Relaxed structures: amorphous Fe38Co27B24Sc11

A learned potential made each cell by melting and quenching, and DFT then relaxed it at 0 K.

A cell of the glass, with its volume free (24 B, 27 Co, 38 Fe and 11 Sc atoms), relaxed in r2SCAN:
100
Lattice="10.3357 0 0 0 10.3357 0 0 0 10.3357" pbc="T T T"
Co 5.808 4.512 0
Fe 8.359 1.098 0.397
Sc 0.361 3.082 0.478
Fe 3.313 4.095 0.477
Co 7.475 8.619 0.633
B 4.372 5.935 0.738
Fe 2.564 7.158 0.723
B 0.267 0.475 0.812
Sc 5.822 2.143 1.205
B 9.417 5.077 1.207
Co 7.604 5.998 1.232
B 3.346 2.23 1.382
Fe 1.136 5.259 1.543
Fe 9.789 7.308 1.45
Sc 3.913 9.939 1.458
Co 1.814 1.089 1.881
Co 5.073 7.55 1.884
Fe 1.275 8.991 1.942
Fe 8.123 3.573 2.011
Co 9.129 9.679 1.997
Co 6.59 9.987 2.174
Fe 5.684 5.145 2.299
B 4.153 3.554 2.365
Fe 9.62 1.674 2.481
Co 3.327 5.682 2.496
B 7.594 1.423 2.63
B 1.272 6.947 2.567
Co 2.115 3.46 2.712
Co 9.546 5.787 3.102
B 0.467 0.217 3.169
Sc 7.388 7.65 3.322
Co 3.761 1.864 3.431
Fe 2.932 7.761 3.468
B 1.263 1.827 3.591
Co 5.987 3.187 3.608
Fe 10.327 3.657 3.584
Fe 8.353 0.006 4.037
Fe 5.815 0.874 3.985
Co 4.938 8.917 3.969
Fe 7.628 4.965 4.063
Co 1.431 5.614 4.192
Sc 0.021 8.411 4.194
Fe 3.816 4.326 4.299
Fe 8.192 2.508 4.403
Fe 5.038 6.474 4.366
Sc 2.574 10.276 4.695
Co 10.243 1.222 4.903
B 6.651 9.553 4.88
B 5.703 4.6 5.069
B 3.147 6.051 5.236
Co 9.259 6.395 5.329
B 6.016 8.078 5.524
Fe 4.932 2.46 5.678
Sc 1.944 2.949 5.724
Co 2.046 7.823 5.718
Fe 9.537 4.184 5.915
Co 8.01 8.549 5.926
Fe 7.436 0.878 6.006
Fe 6.814 6.221 5.986
B 9.334 10.084 5.986
Fe 7.137 3.672 6.202
Co 4.231 7.487 6.381
Co 4.417 4.852 6.736
Co 10.319 8.284 6.771
Fe 0.779 0.315 6.912
Sc 5.139 10.044 6.894
Fe 9.293 1.973 7.016
Sc 1.431 5.736 7.061
Co 3.038 1.277 7.465
B 4.158 2.916 7.509
Fe 8.844 5.959 7.582
Fe 2.53 9.251 7.551
Co 6.485 7.784 7.761
B 8.435 3.77 7.875
B 4.989 6.56 7.925
B 1.188 2.07 7.958
Sc 8.253 9.734 8.249
Co 0.117 3.823 8.282
Fe 6.597 5.153 8.254
Sc 6.583 2.258 8.354
B 0.5 9.238 8.445
Fe 2.492 3.617 8.524
B 9.928 7.616 8.579
B 4.613 3.971 8.768
Fe 1.646 7.468 8.921
B 8.917 2.461 9.032
Fe 10.268 0.897 9.136
Co 3.726 5.758 9.146
Fe 4.092 8.282 9.066
B 3.696 10.331 9.079
Fe 4.365 1.915 9.447
Co 8.166 7.089 9.46
B 1.788 5.267 9.701
Fe 10.219 5.89 9.783
Fe 5.869 10.007 9.846
Fe 2.221 1.48 9.879
Fe 8.247 4.243 9.935
Fe 5.853 6.991 10.029
Co 1.864 9.58 10.057
Fe 9.854 8.989 10.233

A cell of the glass, with its volume free (24 B, 27 Co, 38 Fe and 11 Sc atoms), relaxed in r2SCAN:
100
Lattice="10.3559 0 0 0 10.3559 0 0 0 10.3559" pbc="T T T"
Co 7.49 2.039 0.015
Fe 0.325 2.059 0.123
Co 6.036 7.356 0.188
Fe 5.165 0.767 0.305
Sc 7.499 5.182 0.263
Sc 4.17 5.236 0.57
Sc 0.68 4.655 0.665
Co 0.227 9.524 0.775
Sc 3.809 8.502 0.931
B 2.157 2.342 1.047
B 6.134 3.089 0.997
Fe 9.997 7.195 1.129
Co 6.796 9.592 1.219
Fe 4.166 2.591 1.409
Co 8.709 0.589 1.611
Fe 8.701 3.013 1.712
B 8.919 8.958 1.879
B 5.981 6.153 2.018
Fe 7.706 7.341 1.984
Fe 0.488 1.368 2.345
Fe 2.759 0.712 2.4
Fe 6.677 1.646 2.41
Co 9.064 5.452 2.587
Fe 2.278 3.485 2.681
Fe 6.096 4.135 2.679
Fe 4.956 0.07 2.807
Co 5.509 7.967 2.756
Fe 1.295 9.026 2.824
B 4.119 4.181 2.925
Sc 1.761 6.194 3.086
B 9.678 9.898 3.177
Fe 0.012 3.611 3.263
Co 9.605 7.752 3.571
Co 4.528 2.322 3.768
Co 3.42 8.207 3.76
Fe 4.726 5.99 3.866
Sc 7.307 9.329 3.9
Fe 8.72 1.457 3.996
Co 7.105 6.132 3.973
Fe 8.076 3.815 4.118
B 6.548 2.41 4.251
Fe 0.632 0.453 4.532
B 4.875 9.265 4.484
Co 2.029 2.259 4.61
Fe 3.048 0.084 4.736
B 1.323 4.189 4.655
Fe 3.373 4.306 4.845
Fe 9.889 5.631 4.864
Co 1.416 7.952 5.109
B 3.234 6.85 5.245
Co 9.302 9.39 5.324
Co 5.778 3.893 5.377
Fe 5.533 7.648 5.546
B 3.754 2.304 5.587
Co 10.171 3.136 5.653
Co 7.847 7.394 5.77
Sc 5.528 0.662 5.934
B 9.95 7.605 5.86
Fe 1.639 5.678 6.017
B 6.259 5.776 6.05
B 1.091 1.603 6.227
Co 8.054 4.987 6.203
Co 3.776 8.813 6.412
Co 9.552 0.853 6.589
Fe 4.203 5.594 6.636
Sc 7.733 2.542 6.719
Fe 2.211 3.435 6.902
B 9.234 6.424 7.02
B 2.742 7.147 7.01
B 7.835 10.25 6.978
Sc 1.099 9.603 7.064
Fe 2.967 1.081 7.181
Co 4.624 2.911 7.248
Fe 10.249 4.618 7.461
Fe 0.744 7.121 7.694
Fe 9.01 8.493 7.656
Fe 6.496 8.912 7.79
Co 6.126 4.712 7.906
Fe 7.26 6.707 8.05
Fe 0.579 1.964 8.102
B 8.19 4.727 8.224
Co 6.357 0.96 8.405
B 4.169 4.52 8.473
Fe 2.317 5.497 8.605
Fe 4.648 7.029 8.559
Co 4.387 9.759 8.645
B 4.342 1.417 8.69
Co 2.615 8.298 8.673
B 1.107 3.743 8.833
B 7.249 3.369 8.939
Sc 8.965 0.35 9.187
Co 9.491 6.315 9.162
Fe 9.294 3.411 9.291
Fe 2.908 2.99 9.437
B 0.131 8.324 9.39
Fe 5.354 3.048 9.485
B 6.045 9.347 9.754
Sc 2.271 0.378 9.906
Fe 8.238 8.218 10.072
Co 1.628 7.074 10.283

A cell of the glass, with its volume free (24 B, 27 Co, 38 Fe and 11 Sc atoms), relaxed in r2SCAN:
100
Lattice="10.3704 0 0 0 10.3704 0 0 0 10.3704" pbc="T T T"
Fe 2.3 1.718 0.404
B 5.694 5.459 0.469
Fe 1.134 9.972 0.656
Fe 4.874 1.13 0.8
Co 6.291 3.386 0.811
Fe 0.524 7.55 0.783
Co 5.84 7.504 0.787
B 4.7 9.186 0.89
B 2.663 3.887 0.961
Fe 7.613 1.504 1.154
Co 1.891 5.656 1.244
Fe 3.031 8.011 1.184
Fe 0.619 3.475 1.339
B 7.485 8.325 1.304
Fe 9.975 1.358 1.646
B 6.892 5.353 1.605
Fe 8.64 4.113 1.698
Fe 9.126 9.333 1.729
Co 4.403 4.269 1.87
B 10.308 5.418 1.89
Fe 6.376 9.943 1.908
Fe 8.604 6.663 2.084
Fe 3.27 10.273 2.099
B 5.202 2.501 2.316
B 1.46 0.803 2.364
Fe 3.101 2.454 2.484
B 2.038 7.023 2.774
Sc 4.67 6.364 2.91
B 0.268 6.85 2.86
Fe 1.243 8.99 2.853
B 0.889 2.259 3.116
Co 6.958 2.913 3.121
Fe 4.786 8.915 3.163
Fe 8.064 0.483 3.374
Fe 7.085 8.096 3.367
Co 7.13 5.267 3.561
Co 5.01 1.021 3.689
Fe 9.275 2.883 3.726
Sc 1.66 4.595 3.725
Fe 0.004 0.334 3.948
Co 9.398 8.276 3.912
Co 2.357 1.21 4.246
B 6.361 9.872 4.188
Co 9.586 5.552 4.319
Fe 3 8.029 4.315
Sc 4.881 3.773 4.602
B 0.596 2.176 4.83
Fe 0.939 7.216 4.829
B 1.55 9.544 4.918
Fe 6.883 1.723 5.15
Fe 7.79 6.752 5.279
Co 7.816 3.971 5.366
Co 3.53 10.06 5.416
Fe 8.004 9.386 5.459
B 5.501 0.093 5.607
Co 3.256 5.934 5.63
B 10.286 9.382 5.65
Fe 9.158 1.261 5.826
Sc 5.193 7.914 5.955
Co 10.235 3.558 6.081
Co 1.055 0.693 6.314
Sc 2.414 2.964 6.326
Co 4.819 1.825 6.4
Co 6.126 5.485 6.359
Co 1.056 5.614 6.51
Co 9.697 7.606 6.481
B 6.19 3.323 6.655
Co 6.937 0.273 7.125
Sc 2.026 8.601 7.122
Fe 8.075 2.796 7.364
Co 7.321 7.939 7.353
Sc 8.906 5.313 7.545
Fe 4.514 10.151 7.616
Fe 4.437 4.19 7.668
Fe 9.424 9.684 7.68
Co 3.041 6.094 7.905
Fe 10.206 1.962 8.032
B 6.576 4.36 8.038
B 8.304 1.041 8.445
Co 3.314 1.702 8.392
Fe 0.618 6.872 8.649
Fe 5.925 6.453 8.659
Fe 1.425 0.387 8.79
Sc 6.075 2.088 8.89
Sc 1.447 4.095 9.065
Co 4.064 7.912 9.195
B 0.302 8.957 9.28
B 5.55 4.394 9.472
Sc 6.513 9.512 9.488
Sc 8.591 7.584 9.628
B 1.943 8.548 9.692
Fe 9.402 0.216 9.94
Fe 8.989 2.896 9.92
Fe 7.597 4.871 9.893
B 2.264 6.815 9.865
Co 3.481 10.037 9.86
Co 3.993 3.151 10.034
B 0.382 1.844 10.093
Fe 3.842 5.562 10.132
Co 9.899 5.428 10.266

A cell of the glass, with its volume free (24 B, 27 Co, 38 Fe and 11 Sc atoms), relaxed in r2SCAN:
100
Lattice="10.3336 0 0 0 10.3336 0 0 0 10.3336" pbc="T T T"
Co 0.39 10.088 0.125
Co 3.976 1.364 0.231
Sc 6.762 1.795 0.349
Co 1.186 2.462 0.3
Fe 9.69 6.091 0.333
Sc 4.744 6.033 0.377
Co 8.364 4.019 0.596
B 2.225 0.604 0.658
Co 7.937 9.427 0.736
B 10.225 8.278 1.161
Fe 9.315 1.584 1.483
B 0.892 0.861 1.716
Fe 4.557 3.23 1.733
Co 0.353 4.06 1.742
Fe 2.586 4.792 1.759
B 4.153 7.941 1.768
Fe 6.585 4.74 1.91
Co 8.547 7.437 1.932
Fe 0.803 6.525 2.126
B 2.967 6.808 2.11
Co 6.166 7.748 2.139
Sc 4.503 0.182 2.339
B 8.303 3.159 2.388
Fe 2.307 2.209 2.46
Sc 1.905 9.07 2.541
Co 9.581 9.717 2.551
Co 9.014 5.261 2.743
Fe 6.312 2.089 2.915
Fe 7.12 9.894 2.876
Co 4.597 5.794 3.121
B 0.354 1.181 3.335
B 3.494 3.943 3.364
Co 10.028 3.126 3.745
B 5.299 3.933 3.701
B 1.746 3.975 3.728
Fe 8.379 1.391 3.808
Co 7.19 6.289 3.759
B 7.835 8.13 3.765
Fe 4.287 8.169 3.917
Co 7.455 3.931 3.993
B 0.388 5.201 3.952
Fe 2.259 6.187 3.995
Fe 9.94 7.434 4.084
Fe 4.155 2.18 4.384
Co 3.223 0.002 4.629
Fe 0.455 9.813 4.575
Fe 5.835 0.129 4.854
Fe 1.796 1.904 4.881
Fe 8.366 9.53 5.081
Fe 6.286 2.431 5.239
Co 9.152 4.911 5.229
Fe 2.151 8.305 5.232
Fe 3.415 4.503 5.319
Co 5.825 5.308 5.304
Co 6.25 8.022 5.289
B 8.442 2.892 5.367
Fe 9.962 1.331 5.598
Fe 1.057 4.002 5.786
Fe 3.874 6.728 5.917
Fe 0.82 6.409 5.953
B 4.84 3.372 6.228
Co 7.757 1.216 6.514
Sc 8.286 6.883 6.481
Fe 10.325 8.786 6.644
Co 1.798 0.154 6.685
B 6.775 9.704 6.653
Sc 4.298 9.218 6.797
Fe 7.108 3.996 6.897
B 5.793 6.661 6.888
B 0.954 2.084 6.954
Co 2.93 2.827 6.984
B 9.964 5.019 7.065
Fe 9.34 3.061 7.155
B 8.422 9.548 7.193
Fe 4.865 4.822 7.596
Fe 2.075 7.957 7.629
Fe 2.542 5.488 7.694
Sc 5.269 1.57 7.86
Co 9.923 0.529 7.998
Fe 6.705 8.184 8.15
B 7.579 2.458 8.326
Fe 0.913 3.699 8.349
Co 0.373 6.372 8.292
B 6.406 6.071 8.45
Fe 4.302 7.124 8.369
B 1.085 9.584 8.482
Co 7.485 0.248 8.66
Fe 1.906 1.376 8.726
Fe 8.604 4.969 8.726
Sc 9.261 8.319 9.15
Co 2.98 9.808 9.293
Fe 9.336 2.292 9.444
Co 6.409 4.173 9.364
Sc 3.518 3.557 9.533
B 8.887 0.409 10.002
B 10.192 4.044 10.095
Fe 1.528 5.184 10.071
Sc 5.435 9.194 10.139
Co 7.249 6.711 10.227
Sc 2.044 7.713 10.263
